Relaxed structures: P-3m1 Rb2PtC2(11-20) on Pn-3m SiC2N4(111)

3 cells of Rb2PtC2(11-20) on 2 of SiC2N4(111), with [1-100] along [10-1]; the film is strained by +4.4% and +1.3% in the plane and −0.8% along its normal. The learned potential PET-MAD placed the film on the substrate, for up to three pairs of terminations. DFT then relaxed up to 6 Å on each side of the interface, with the rest of the substrate held and the rest of the film rigid, and the same atoms of each slab alone.

The strained slab of P-3m1 Rb2PtC2(11-20) alone (54 C, 27 Pt and 54 Rb atoms), relaxed in r2SCAN+rVV10:
135
Lattice="9.3895 0 0 0 16.2631 0 0 0 34.56" pbc="T T F"
Rb 3.931 0.418 6.724
Rb 0.217 3.619 6.726
Rb 3.931 5.84 6.725
Rb 0.218 9.039 6.726
Rb 3.931 11.262 6.724
Rb 0.217 14.461 6.727
Pt 6.769 2.021 6.912
C 6.74 4.093 6.9
C 6.798 5.371 6.901
Pt 6.769 7.442 6.912
C 6.74 9.514 6.9
C 6.798 10.792 6.901
Pt 6.769 12.863 6.912
C 6.74 14.935 6.9
C 6.797 16.213 6.9
Pt 2.079 2.037 9.212
C 2.077 4.108 9.215
C 2.08 5.389 9.216
Pt 2.079 7.458 9.212
C 2.078 9.529 9.215
C 2.081 10.81 9.216
Pt 2.079 12.879 9.212
C 2.078 14.95 9.216
C 2.08 16.232 9.217
Rb 8.371 0.573 9.411
Rb 5.176 3.483 9.412
Rb 8.371 5.992 9.411
Rb 5.176 8.905 9.412
Rb 8.372 11.412 9.411
Rb 5.176 14.325 9.412
Rb 3.673 0.542 11.97
Pt 6.778 2.041 11.971
Rb 0.504 3.514 11.97
C 6.726 4.111 11.971
C 6.829 5.385 11.972
Rb 3.673 5.963 11.97
Pt 6.778 7.462 11.971
Rb 0.504 8.935 11.97
C 6.726 9.532 11.971
C 6.829 10.806 11.972
Rb 3.673 11.384 11.97
Pt 6.778 12.883 11.971
Rb 0.504 14.356 11.97
C 6.726 14.953 11.971
C 6.829 16.227 11.972
Rb 8.367 0.542 14.625
Pt 2.083 2.041 14.625
Rb 5.199 3.514 14.625
C 2.031 4.111 14.626
C 2.134 5.385 14.627
Rb 8.367 5.963 14.625
Pt 2.083 7.462 14.625
Rb 5.199 8.935 14.625
C 2.031 9.532 14.626
C 2.134 10.806 14.627
Rb 8.367 11.384 14.625
Pt 2.083 12.883 14.625
Rb 5.199 14.356 14.625
C 2.031 14.953 14.626
C 2.134 16.227 14.627
Rb 3.673 0.542 17.28
Pt 6.778 2.041 17.28
Rb 0.504 3.514 17.279
C 6.726 4.111 17.28
C 6.829 5.385 17.281
Rb 3.673 5.963 17.28
Pt 6.778 7.462 17.28
Rb 0.504 8.935 17.279
C 6.726 9.532 17.28
C 6.829 10.806 17.281
Rb 3.673 11.384 17.28
Pt 6.778 12.883 17.28
Rb 0.504 14.356 17.279
C 6.726 14.953 17.28
C 6.829 16.227 17.281
Rb 8.367 0.542 19.934
Pt 2.083 2.041 19.934
Rb 5.199 3.514 19.934
C 2.031 4.111 19.935
C 2.134 5.385 19.936
Rb 8.367 5.963 19.934
Pt 2.083 7.462 19.934
Rb 5.199 8.935 19.934
C 2.031 9.532 19.935
C 2.134 10.806 19.936
Rb 8.367 11.384 19.934
Pt 2.083 12.883 19.934
Rb 5.199 14.356 19.934
C 2.031 14.953 19.935
C 2.134 16.227 19.936
Rb 3.673 0.542 22.589
Pt 6.778 2.041 22.589
Rb 0.504 3.514 22.589
C 6.726 4.111 22.589
C 6.829 5.385 22.59
Rb 3.673 5.963 22.589
Pt 6.778 7.462 22.589
Rb 0.504 8.935 22.589
C 6.726 9.532 22.589
C 6.829 10.806 22.59
Rb 3.673 11.384 22.589
Pt 6.778 12.883 22.589
Rb 0.504 14.356 22.589
C 6.726 14.953 22.589
C 6.829 16.227 22.59
Rb 8.402 0.576 25.128
Rb 5.155 3.482 25.121
Rb 8.402 5.997 25.128
Rb 5.155 8.903 25.121
Rb 8.402 11.418 25.128
Rb 5.155 14.324 25.121
C 2.076 4.115 25.334
C 2.089 5.393 25.335
C 2.076 9.536 25.334
C 2.089 10.814 25.335
C 2.076 14.957 25.334
C 2.089 16.235 25.335
Pt 2.083 2.046 25.35
Pt 2.083 7.467 25.35
Pt 2.083 12.888 25.35
Pt 6.763 2.028 27.626
C 6.744 4.096 27.621
C 6.789 5.373 27.62
Pt 6.763 7.449 27.626
C 6.744 9.517 27.621
C 6.789 10.794 27.62
Pt 6.763 12.87 27.626
C 6.744 14.938 27.621
C 6.789 16.215 27.62
Rb 3.919 0.4 27.839
Rb 0.232 3.617 27.842
Rb 3.919 5.821 27.839
Rb 0.232 9.039 27.842
Rb 3.919 11.242 27.839
Rb 0.232 14.46 27.842
